Relaxed structures from a DFT study of gaseous Rh(dmae)2; name: bis(2-dimethylaminoethoxo)rhodium

They can include metastable forms and fragments. An ion may have rearranged or come apart. Learned potentials proposed many of the starting structures.

The neutral form of Rh(dmae)2 (8 C, 20 H, 2 N, 2 O and 1 Rh atoms, doublet), relaxed in ωB97X-D3(BJ):
33
pbc="F F F"
Rh -0.018 -0.085 0.007
O 0.405 -0.281 -1.888
C -0.675 0.043 -2.718
C -1.995 -0.264 -2.015
N -1.97 0.301 -0.641
C -2.974 -0.337 0.223
C -2.189 1.757 -0.651
H -0.644 1.113 -3.015
H -0.638 -0.54 -3.66
H -2.09 -1.354 -1.908
H -2.875 0.112 -2.573
H -2.808 -1.423 0.229
H -2.846 0.039 1.246
H -3.997 -0.124 -0.14
H -2.074 2.136 0.373
H -1.443 2.243 -1.291
H -3.203 1.997 -1.024
O -0.417 0.222 1.891
C 0.727 0.194 2.697
C 1.774 -0.743 2.1
N 1.938 -0.447 0.653
C 2.742 0.768 0.438
C 2.557 -1.573 -0.061
H 0.483 -0.162 3.718
H 1.155 1.212 2.82
H 2.749 -0.684 2.621
H 1.402 -1.775 2.171
H 2.76 0.991 -0.637
H 2.287 1.616 0.965
H 3.776 0.622 0.806
H 2.561 -1.347 -1.135
H 3.588 -1.749 0.299
H 1.955 -2.477 0.099

The cation of Rh(dmae)2 (8 C, 20 H, 2 N, 2 O and 1 Rh atoms, charge +1, singlet), relaxed in ωB97X-D3(BJ):
33
pbc="F F F"
Rh -0.057 -0.267 0.023
O 0.439 0.023 -1.722
C -0.596 0.52 -2.568
C -1.927 -0.025 -2.086
N -2.006 0.163 -0.608
C -3.01 -0.744 -0.011
C -2.353 1.564 -0.271
H -0.565 1.623 -2.569
H -0.38 0.183 -3.595
H -1.965 -1.107 -2.281
H -2.788 0.45 -2.584
H -2.749 -1.786 -0.238
H -3.016 -0.601 1.078
H -4.013 -0.525 -0.412
H -2.329 1.686 0.818
H -1.623 2.251 -0.716
H -3.359 1.804 -0.652
O -0.332 0.477 1.68
C 0.845 0.642 2.469
C 1.821 -0.469 2.128
N 1.919 -0.572 0.643
C 2.794 0.492 0.095
C 2.444 -1.892 0.236
H 0.547 0.594 3.528
H 1.264 1.645 2.288
H 2.818 -0.311 2.572
H 1.423 -1.425 2.498
H 2.784 0.434 -0.999
H 2.422 1.479 0.397
H 3.823 0.36 0.468
H 2.47 -1.943 -0.861
H 3.464 -2.039 0.631
H 1.79 -2.686 0.62

The anion of Rh(dmae)2 (8 C, 20 H, 2 N, 2 O and 1 Rh atoms, charge -1, singlet), relaxed in ωB97X-D3(BJ):
33
pbc="F F F"
Rh -0.027 -0.119 0.011
O 0.42 -0.402 -2.013
C -0.612 0.144 -2.731
C -1.969 -0.167 -2.082
N -1.973 0.273 -0.67
C -2.949 -0.457 0.14
C -2.217 1.712 -0.545
H -0.531 1.259 -2.846
H -0.662 -0.251 -3.779
H -2.094 -1.26 -2.077
H -2.824 0.287 -2.635
H -2.758 -1.534 0.044
H -2.801 -0.178 1.193
H -3.991 -0.232 -0.18
H -2.091 1.994 0.51
H -1.481 2.263 -1.142
H -3.244 1.974 -0.889
O -0.474 0.159 2.035
C 0.718 0.325 2.69
C 1.79 -0.635 2.152
N 1.927 -0.478 0.688
C 2.751 0.68 0.336
C 2.473 -1.675 0.047
H 0.635 0.124 3.79
H 1.123 1.37 2.618
H 2.776 -0.503 2.654
H 1.438 -1.663 2.332
H 2.718 0.81 -0.755
H 2.338 1.582 0.805
H 3.804 0.537 0.671
H 2.417 -1.538 -1.043
H 3.524 -1.861 0.363
H 1.849 -2.539 0.312
